Relaxed surfaces of Ni2AlSi (P63/mmc)

Miller indices refer to the conventional cell with roughly a = 3.8 Å, c = 7.6 Å. A slab's termination, or an adsorbate's site, needn't be the most stable one. Unless it was free, the lattice is the bulk crystal's, which may come from another functional.

A (0001) slab with H added as an adsorbate (12 Al, 1 H, 24 Ni and 12 Si atoms), relaxed in r2SCAN with the first 24 atoms held:
49
Lattice="0 6.6266 0 -5.7388 3.3133 0 0 0 27.8457" pbc="T T F"
Ni -1.913 1.104 5.88
Ni -3.826 4.418 5.88
Ni 0 4.418 5.88
Si 0 0 6.339
Si -1.913 3.313 6.339
Si -3.826 6.627 6.339
Ni -3.826 2.209 6.984
Ni 0 2.209 6.984
Ni -1.913 5.522 6.984
Al -1.913 1.104 8.281
Al -3.826 4.418 8.281
Al 0 4.418 8.281
Ni -3.826 2.209 9.522
Ni 0 2.209 9.522
Ni -1.913 5.522 9.522
Si 0 0 10.15
Si -1.913 3.313 10.15
Si -3.826 6.627 10.15
Ni -1.913 1.104 10.779
Ni -3.826 4.418 10.779
Ni 0 4.418 10.779
Al -3.826 2.209 12.041
Al 0 2.209 12.041
Al -1.913 5.522 12.041
Ni -1.908 1.107 13.296
Ni -3.831 4.421 13.296
Ni 0 4.412 13.296
Si 0 0 13.944
Si -1.913 3.314 13.944
Si -3.826 6.627 13.944
Ni -3.826 2.209 14.555
Ni 0 2.209 14.581
Ni -1.913 5.522 14.555
Al -1.911 1.106 15.835
Al -3.828 4.419 15.835
Al 0 4.415 15.835
Ni -3.826 2.209 17.046
Ni -1.913 5.522 17.046
Ni 0 2.209 17.15
Si 0 0 17.863
Si -1.913 3.313 17.863
Si -3.826 6.627 17.863
Ni -3.815 4.411 18.416
Ni 0 4.431 18.416
Ni -1.924 7.725 18.416
Al -3.826 2.209 19.469
Al -1.913 5.522 19.469
Al 0 2.209 19.634
H 0 2.209 21.213

A (0001) slab with H added as an adsorbate (12 Al, 1 H, 24 Ni and 12 Si atoms), relaxed in r2SCAN with the first 24 atoms held:
49
Lattice="0 6.6266 0 -5.7388 3.3133 0 0 0 27.8457" pbc="T T F"
Ni -1.913 1.104 5.88
Ni -3.826 4.418 5.88
Ni 0 4.418 5.88
Si 0 0 6.339
Si -1.913 3.313 6.339
Si -3.826 6.627 6.339
Ni -3.826 2.209 6.984
Ni 0 2.209 6.984
Ni -1.913 5.522 6.984
Al -1.913 1.104 8.281
Al -3.826 4.418 8.281
Al 0 4.418 8.281
Ni -3.826 2.209 9.522
Ni 0 2.209 9.522
Ni -1.913 5.522 9.522
Si 0 0 10.15
Si -1.913 3.313 10.15
Si -3.826 6.627 10.15
Ni -1.913 1.104 10.779
Ni -3.826 4.418 10.779
Ni 0 4.418 10.779
Al -3.826 2.209 12.041
Al 0 2.209 12.041
Al -1.913 5.522 12.041
Ni -1.91 1.103 13.305
Ni -3.827 4.419 13.304
Ni -5.736 7.729 13.305
Si -1.911 3.312 13.902
Si -3.824 6.626 13.9
Si -5.738 9.938 13.9
Ni -3.824 2.208 14.568
Ni -5.738 5.522 14.576
Ni -1.911 5.521 14.568
Al -1.911 1.104 15.81
Al -3.821 4.415 15.805
Al -5.738 7.729 15.81
Ni -3.813 2.236 17.087
Ni -5.715 5.508 17.093
Ni -1.93 5.497 17.087
Si -5.728 3.309 17.678
Si -3.817 6.619 17.678
Si -1.916 3.315 17.755
Ni -5.715 7.727 18.445
Ni -1.898 7.713 18.445
Ni -3.809 4.408 18.615
Al -0.093 2.262 19.48
Al -1.798 5.55 19.465
Al -3.792 8.722 19.465
H -4.355 4.723 20.068

A (10-13) slab (20 Al, 40 Ni and 20 Si atoms), relaxed in r2SCAN:
80
Lattice="7.6517 0 0 1.9129 12.4908 0 0 0 24.0125" pbc="T T F"
Si 7.653 2.548 7.309
Ni 7.652 0.245 7.844
Si 1.913 7.152 7.843
Si 5.739 7.152 7.849
Ni 3.825 0.217 7.938
Al 1.977 4.255 7.918
Al 5.676 4.257 7.919
Ni 3.826 8.371 7.891
Ni 7.651 8.375 7.886
Ni 3.826 5.899 8.119
Ni 1.906 1.81 8.194
Ni 5.748 1.812 8.194
Ni 7.653 5.917 8.158
Al 1.915 9.973 8.234
Al 5.737 9.974 8.256
Si 3.813 12.042 8.783
Si 7.664 12.048 8.785
Al 3.827 1.712 9.83
Ni 1.91 5.847 9.84
Ni 5.743 5.847 9.843
Ni 3.826 9.98 9.807
Ni 7.652 9.981 9.802
Al 7.651 1.656 9.88
Si 3.826 4.568 9.963
Si 7.652 4.561 9.97
Ni 1.912 11.645 10.099
Ni 1.917 3.32 10.217
Ni 5.735 3.322 10.219
Al 3.828 7.459 10.153
Al 7.65 7.467 10.159
Ni 5.739 11.637 10.154
Si 1.913 9.522 11.012
Si 5.739 9.535 11.035
Al 3.827 11.538 11.792
Al 7.65 11.539 11.79
Ni 3.825 3.233 11.87
Ni 7.652 3.216 11.863
Ni 1.916 7.367 11.85
Ni 5.735 7.367 11.852
Si 1.913 1.944 12.006
Si 5.739 1.944 12.006
Ni 3.825 0.672 12.149
Ni 7.652 0.656 12.142
Al 1.911 4.841 12.221
Al 5.74 4.84 12.222
Ni 3.822 9.012 12.162
Ni 7.655 9.012 12.161
Si 7.652 6.845 12.977
Si 3.826 6.857 13.001
Ni 1.909 0.568 13.795
Ni 5.743 0.566 13.794
Ni 3.827 4.735 13.914
Ni 7.651 4.742 13.858
Al 1.911 8.92 13.859
Al 5.741 8.912 13.854
Si 1.913 11.811 14.05
Si 5.738 11.818 14.042
Al 3.826 2.232 14.133
Al 7.651 2.177 14.182
Ni 1.913 6.399 14.205
Ni 5.739 6.399 14.211
Ni 3.829 10.532 14.172
Ni 7.648 10.532 14.17
Si 1.926 4.337 15.23
Si 5.726 4.332 15.227
Ni 1.92 2.078 15.819
Ni 5.73 2.076 15.818
Al 3.824 6.406 15.778
Al 7.653 6.405 15.756
Ni 1.913 10.48 15.893
Ni 5.738 10.462 15.854
Ni 7.653 3.671 16.075
Ni 1.912 8.008 16.122
Ni 5.739 8.004 16.127
Al 3.762 12.124 16.095
Al 7.715 12.122 16.094
Ni 3.826 3.643 16.169
Si 3.826 9.227 16.17
Si 7.651 9.227 16.164
Si 3.825 1.34 16.703

A (10-13) slab with H added as an adsorbate (20 Al, 1 H, 40 Ni and 20 Si atoms), relaxed in r2SCAN with the first 41 atoms held:
81
Lattice="7.6517 0 0 1.9129 12.4908 0 0 0 24.0125" pbc="T T F"
Si 7.653 2.548 6.059
Ni 7.652 0.245 6.594
Si 1.913 7.152 6.593
Si 5.739 7.152 6.599
Ni 3.826 8.371 6.641
Ni 7.651 8.375 6.636
Ni 3.825 0.217 6.688
Al 1.977 4.255 6.668
Al 5.676 4.257 6.669
Ni 1.906 1.81 6.944
Ni 5.748 1.812 6.944
Ni 3.826 5.899 6.869
Ni 7.653 5.917 6.908
Al 1.915 9.973 6.984
Al 5.737 9.974 7.006
Si 3.813 12.042 7.533
Si 7.664 12.048 7.535
Al 3.827 1.712 8.58
Al 7.651 1.656 8.63
Ni 1.91 5.847 8.59
Ni 5.743 5.847 8.593
Ni 3.826 9.98 8.557
Ni 7.652 9.981 8.552
Si 3.826 4.568 8.713
Si 7.652 4.561 8.72
Ni 1.912 11.645 8.849
Al 3.828 7.459 8.903
Al 7.65 7.467 8.909
Ni 5.739 11.637 8.904
Ni 1.917 3.32 8.967
Ni 5.735 3.322 8.969
Si 1.913 9.522 9.762
Si 5.739 9.535 9.785
Al 3.827 11.538 10.542
Al 7.65 11.539 10.54
Ni 3.825 3.233 10.62
Ni 7.652 3.216 10.613
Ni 1.916 7.367 10.6
Ni 5.735 7.367 10.602
Si 1.913 1.944 10.756
Si 5.739 1.944 10.756
Ni 3.826 0.671 10.903
Ni 7.651 0.653 10.895
Ni 3.822 9.009 10.912
Ni 7.654 9.007 10.912
Al 1.91 4.843 10.97
Al 5.746 4.841 10.972
Si 7.654 6.847 11.741
Si 3.825 6.856 11.753
Ni 1.912 0.575 12.558
Ni 5.742 0.574 12.557
Ni 7.654 4.736 12.633
Al 1.912 8.923 12.613
Al 5.736 8.911 12.608
Ni 3.836 4.732 12.663
Si 1.912 11.83 12.836
Si 5.739 11.8 12.784
Al 3.822 2.232 12.89
Al 7.657 2.191 12.909
Ni 3.825 10.533 12.917
Ni 7.648 10.527 12.911
Ni 1.919 6.4 12.956
Ni 5.737 6.399 12.955
Si 1.925 4.297 13.926
Si 5.737 4.32 13.982
Al 3.825 6.416 14.513
Al 7.654 6.401 14.5
Ni 5.728 2.06 14.585
Ni 5.734 10.45 14.601
Ni 1.91 10.474 14.647
Ni 1.882 2.053 14.655
Ni 7.666 3.618 14.843
Al 7.69 12.092 14.845
Ni 3.822 3.642 14.91
Ni 1.909 8.001 14.878
Ni 5.741 7.995 14.881
Si 3.823 9.226 14.923
Si 7.65 9.231 14.921
Al 3.765 12.102 14.853
Si 3.828 1.328 15.447
H 0.517 2.273 15.551

A (10-13) slab with H added as an adsorbate (20 Al, 1 H, 40 Ni and 20 Si atoms), relaxed in r2SCAN with the first 41 atoms held:
81
Lattice="7.6517 0 0 1.9129 12.4908 0 0 0 24.0125" pbc="T T F"
Si 7.653 2.548 6.059
Ni 7.652 0.245 6.594
Si 1.913 7.152 6.593
Si 5.739 7.152 6.599
Ni 3.826 8.371 6.641
Ni 7.651 8.375 6.636
Ni 3.825 0.217 6.688
Al 1.977 4.255 6.668
Al 5.676 4.257 6.669
Ni 1.906 1.81 6.944
Ni 5.748 1.812 6.944
Ni 3.826 5.899 6.869
Ni 7.653 5.917 6.908
Al 1.915 9.973 6.984
Al 5.737 9.974 7.006
Si 3.813 12.042 7.533
Si 7.664 12.048 7.535
Al 3.827 1.712 8.58
Al 7.651 1.656 8.63
Ni 1.91 5.847 8.59
Ni 5.743 5.847 8.593
Ni 3.826 9.98 8.557
Ni 7.652 9.981 8.552
Si 3.826 4.568 8.713
Si 7.652 4.561 8.72
Ni 1.912 11.645 8.849
Al 3.828 7.459 8.903
Al 7.65 7.467 8.909
Ni 5.739 11.637 8.904
Ni 1.917 3.32 8.967
Ni 5.735 3.322 8.969
Si 1.913 9.522 9.762
Si 5.739 9.535 9.785
Al 3.827 11.538 10.542
Al 7.65 11.539 10.54
Ni 3.825 3.233 10.62
Ni 7.652 3.216 10.613
Ni 1.916 7.367 10.6
Ni 5.735 7.367 10.602
Si 1.913 1.944 10.756
Si 5.739 1.944 10.756
Ni 3.825 0.675 10.899
Ni 7.652 0.654 10.895
Ni 3.822 9.008 10.92
Ni 7.656 9.013 10.913
Al 1.913 4.85 10.954
Al 5.74 4.851 10.955
Si 7.651 6.853 11.746
Si 3.826 6.858 11.76
Ni 1.911 0.573 12.546
Ni 5.74 0.573 12.547
Ni 3.826 4.733 12.616
Ni 7.652 4.746 12.597
Al 1.907 8.927 12.616
Al 5.745 8.914 12.605
Si 1.913 11.826 12.823
Si 5.738 11.818 12.794
Al 3.825 2.247 12.896
Al 7.65 2.173 12.93
Ni 3.827 10.535 12.924
Ni 7.65 10.539 12.919
Ni 1.925 6.391 12.977
Ni 5.726 6.388 12.982
Si 1.936 4.273 13.888
Si 5.715 4.269 13.888
Ni 1.947 2.092 14.545
Ni 5.702 2.09 14.549
Al 7.654 6.424 14.496
Al 3.822 6.352 14.607
Ni 5.734 10.463 14.602
Ni 1.916 10.502 14.652
Ni 7.651 3.686 14.813
Al 3.798 12.138 14.845
Al 7.68 12.135 14.843
Ni 1.902 8.027 14.864
Ni 5.748 8.02 14.863
Si 3.823 9.225 14.919
Si 7.653 9.253 14.93
Ni 3.826 3.761 15.032
Si 3.822 1.424 15.502
H 3.823 5.124 15.888
